Relaxed crystal structures

Ca2TeS (R-3m), relaxed in r2SCAN:
{"group": "R-3m", "cell": {"a": 4.256, "c": 21.048}, "sites": [["Te", "3a", 0, 0, 0], ["S", "3b", 0, 0, 0.5], ["Ca", "6c", 0, 0, 0.2417]]}

Ca2TeSe (P4/mmm), relaxed in r2SCAN+rVV10:
{"group": "P4/mmm", "cell": {"a": 4.35, "c": 18.368}, "sites": [["Te", "1a", 0, 0, 0], ["Ca", "2g", 0, 0, 0.1774], ["Se", "2g", 0, 0, 0.3402], ["Ca", "1b", 0, 0, 0.5], ["Ca", "1c", 0.5, 0.5, 0], ["Te", "2h", 0.5, 0.5, 0.1727], ["Ca", "2h", 0.5, 0.5, 0.3426], ["Se", "1d", 0.5, 0.5, 0.5]]}
